Relaxed structures: P63/mmc K3P(10-10) on Fd-3m MgAl2O4(111)

1 cell of K3P(10-10) on 2 of MgAl2O4(111), with [1-210] along [1-10]; the film is strained by +1.0% and −0.9% in the plane and −0.2% along its normal. The learned potential PET-MAD placed the film on the substrate, for up to three pairs of terminations. DFT then relaxed up to 6 Å on each side of the interface, with the rest of the substrate held and the rest of the film rigid, and the same atoms of each slab alone.

The interface (32 Al, 30 K, 16 Mg, 64 O and 10 P atoms), relaxed in r2SCAN+rVV10:
152
Lattice="-2.8502 4.9368 0 -8.5507 -4.9368 0 0 0 56" pbc="T T F"
Al -5.713 3.282 6.613
Mg -5.799 -3.348 6.992
Mg -2.748 1.707 7.067
O -4.177 -2.411 7.414
O -2.879 -0.136 7.396
O -4.407 2.514 7.402
O -9.865 -2.407 7.739
O -7.181 -2.414 7.693
O -8.531 -0.075 7.697
O -5.688 0.008 7.73
O -2.866 4.926 7.722
Al -8.509 -3.26 8.594
Al -9.927 -0.804 8.593
Al -7.168 -0.848 8.563
Al -4.369 -0.79 8.7
Al -1.313 -0.759 8.727
Al -5.72 1.55 8.702
O -2.849 -1.643 9.488
O -8.523 -1.63 9.672
O -7.317 -4.224 9.821
O -5.647 -1.461 9.833
O -1.308 0.702 9.828
O -6.938 0.78 9.835
O -4.382 0.762 9.772
O -2.896 3.453 9.828
Mg -5.743 -3.316 10.402
Mg -2.808 1.669 10.451
Al -8.542 -4.932 11.003
Al -5.72 -0.011 11.024
Mg -2.849 -1.645 11.516
Mg -8.552 -1.647 11.565
O -8.551 -3.468 12.246
O -10.129 -0.734 12.246
O -6.972 -0.734 12.246
O -4.429 -0.734 12.246
O -1.272 -0.734 12.246
O -5.7 1.469 12.246
O -5.7 -3.291 12.371
O -2.85 1.646 12.371
Al -7.126 -4.114 13.347
Al -5.7 -1.646 13.347
Al -7.126 0.823 13.347
Al -4.275 0.823 13.347
Al -1.425 0.823 13.347
Al -2.85 3.291 13.347
O -5.7 0 14.323
O 0 0 14.323
O -6.972 -2.557 14.448
O -4.429 -2.557 14.448
O -8.551 0.177 14.448
O -2.85 0.177 14.448
O -4.122 2.38 14.448
O -1.578 2.38 14.448
Mg -8.551 -1.646 15.092
Mg -2.85 -1.646 15.092
Al -5.7 -3.291 15.674
Al -2.85 1.646 15.674
Mg -5.7 0 16.256
Mg 0 0 16.256
O -6.972 -4.026 16.9
O -5.701 -1.823 16.9
O -7.279 0.911 16.9
O -4.122 0.911 16.9
O -1.578 0.911 16.9
O -2.85 3.114 16.9
O -8.551 -1.646 17.025
O -2.85 -1.646 17.025
Al -7.126 -2.468 18.001
Al -4.275 -2.468 18.001
Al -8.551 0 18.001
Al -2.85 0 18.001
Al -4.275 2.468 18.001
Al -1.425 2.468 18.001
O -5.7 -3.291 18.977
O -2.85 1.646 18.977
O -8.551 -3.114 19.102
O -9.823 -0.911 19.102
O -7.279 -0.911 19.102
O -4.122 -0.911 19.102
O -1.578 -0.911 19.102
O -5.7 1.822 19.102
Mg -5.712 -0.001 19.747
Mg -8.538 -4.927 19.791
Al -8.572 -1.662 20.335
Al -5.679 3.281 20.322
Mg -2.816 1.657 20.813
Mg -5.725 -3.3 20.906
O -7.306 -2.386 21.523
O -6.951 2.542 21.519
O -9.861 -2.392 21.622
O -8.555 -0.182 21.555
O -2.843 -0.13 21.617
O -4.365 2.511 21.647
O -8.545 -4.915 21.747
O -5.704 0.045 21.711
Al -7.184 -0.872 22.608
Al -4.255 -0.877 22.61
Al -9.97 -0.778 22.748
Al -5.732 1.658 22.696
Al -8.512 -3.308 22.786
Al -4.222 4.142 22.804
Mg -2.901 1.64 23.449
O -5.703 -1.543 23.571
O -5.735 3.254 23.631
O -8.519 -1.648 23.674
O -9.98 0.811 23.778
O -1.31 0.766 23.83
O -2.84 3.446 23.789
O -4.448 0.646 23.903
O -6.966 0.683 23.886
Mg -5.616 -3.192 24.474
Al -5.726 -0.258 24.811
K -9.911 -0.966 25.687
K -2.33 -0.77 25.873
K -8.534 -3.404 25.99
P -5.698 -1.502 26.763
K -5.149 1.598 28.101
K -8.302 0.207 28.398
P -2.636 3.504 28.471
K -1.211 1.001 29.799
K -5.417 -1.51 29.953
K -9.746 -0.688 31.526
P -6.916 0.947 31.507
K -4.092 2.586 31.525
K -6.944 -2.35 33.147
K -4.045 -0.693 33.147
P -1.22 0.956 33.164
K -6.923 0.944 34.769
K -2.649 3.416 34.779
K -8.321 -3.157 36.401
P -5.491 -1.521 36.382
K -2.667 0.117 36.4
K -8.369 0.118 38.022
K -5.47 1.776 38.022
P -2.645 3.424 38.039
K -5.498 -1.524 39.644
K -1.224 0.948 39.654
K -9.746 -0.688 41.275
P -6.916 0.947 41.257
K -4.092 2.586 41.275
K -6.944 -2.35 42.897
K -4.045 -0.693 42.896
P -1.22 0.956 42.913
K -2.655 3.418 44.466
K -6.928 0.941 44.606
K -8.311 -3.139 46.113
K -2.685 0.117 46.117
P -5.493 -1.519 46.256
P -2.656 3.434 47.677
K -8.434 0.085 47.904
K -5.424 1.83 47.9
K -1.222 0.964 49.428

The strained slab of P63/mmc K3P(10-10) alone (30 K and 10 P atoms), relaxed in r2SCAN+rVV10:
40
Lattice="-2.8502 4.9368 0 -8.5507 -4.9368 0 0 0 38.4" pbc="T T F"
K -6.887 0.93 6.984
K -8.234 -3.139 8.51
K -2.69 0.049 8.504
P -5.467 -1.536 8.733
P -2.607 3.391 10.152
K -8.345 0.082 10.295
K -5.419 1.763 10.296
K -1.193 0.914 11.803
K -5.467 -1.557 11.944
K -9.711 -0.715 13.514
P -6.881 0.92 13.496
K -4.057 2.558 13.514
K -6.909 -2.377 15.136
K -4.01 -0.72 15.135
P -1.185 0.929 15.153
K -6.888 0.917 16.758
K -2.614 3.389 16.767
K -8.286 -3.184 18.389
P -5.456 -1.548 18.37
K -2.632 0.09 18.389
K -8.334 0.091 20.011
K -5.435 1.749 20.01
P -2.61 3.397 20.027
K -5.462 -1.551 21.632
K -1.189 0.921 21.642
P -6.881 0.92 23.245
K -9.711 -0.715 23.264
K -4.057 2.558 23.263
K -6.909 -2.377 24.885
K -4.01 -0.72 24.885
P -1.185 0.929 24.902
K -2.62 3.391 26.455
K -6.893 0.914 26.594
K -8.276 -3.166 28.102
K -2.649 0.09 28.105
P -5.458 -1.546 28.245
P -2.621 3.407 29.666
K -8.398 0.058 29.893
K -5.389 1.803 29.889
K -1.187 0.937 31.416
